Relaxed point defects in LiTiAsO5 (Pnma)

Each is one defect in a periodic cell, named by the atoms that it adds and removes. Nearby atoms may have rearranged, and its site needn't be the most stable one. Unless it was free, the lattice is the bulk crystal's, which may come from another functional.

One O vacancy (As8Li8O39Ti8), relaxed in r2SCAN:
63
Lattice="0 6.5891 7.4606 0 6.5891 -7.4606 -7.5048 -6.5891 0" pbc="T T T"
O -4.732 3.633 -5.726
O -0.923 6.27 -5.548
Ti -4.98 1.675 -5.412
O -6.626 1.643 -4.963
O -3.296 4.974 -3.858
O -6.061 -1.664 -3.76
Li -0.015 6.56 -3.767
O -4.196 1.669 -3.671
O -1.437 8.237 -3.743
As -2.77 1.69 -2.787
O -0.87 4.942 -2.558
Ti -2.527 4.97 -2.108
O -6.494 -3.589 -1.954
O -6.579 0.308 -1.992
O -6.547 2.993 -2.011
O -2.718 0.351 -1.787
O -2.794 3.03 -1.786
O -2.84 6.906 -1.789
Ti -6.251 -1.629 -1.691
Ti -6.301 4.937 -1.612
O -4.609 -1.572 -1.246
O -4.61 4.948 -1.227
As -6.541 1.66 -1.005
O -0.459 1.703 -0.081
Li -3.774 3.367 -0.064
Li -3.864 6.507 -0.077
O -0.453 8.26 -0.085
O -2.312 -1.625 -0.017
Li -3.673 0.021 0.033
O -5.152 1.682 -0.04
O -2.322 4.959 -0.032
O -5.145 8.213 0.004
Li -3.674 9.899 0.036
O -7.028 -1.648 0.059
O -7.068 4.931 0.056
As -0.949 4.878 0.939
As -0.962 11.312 1.097
O -2.911 1.596 1.232
O -2.795 8.375 1.277
Ti -1.24 1.55 1.66
O -4.597 3.64 1.738
Ti -1.152 8.109 1.671
O -4.803 -0.252 1.755
O -4.637 6.32 1.763
Ti -4.972 1.717 2.008
O -0.968 3.569 1.967
O -0.938 6.246 1.96
O -6.682 1.91 2.368
As -4.75 -1.612 2.742
As -4.646 4.972 2.765
O -6.116 -1.639 3.725
Li -0.008 3.291 3.715
O -3.255 4.981 3.694
O -1.375 8.349 3.688
O -4.249 1.684 3.766
Li -7.362 3.189 3.815
Li -0.079 6.409 3.82
As -2.826 1.67 4.678
O -0.841 4.937 4.971
O -6.553 0.316 5.48
Ti -2.487 4.962 5.476
O -2.827 3.001 5.694
As -6.538 1.646 6.5
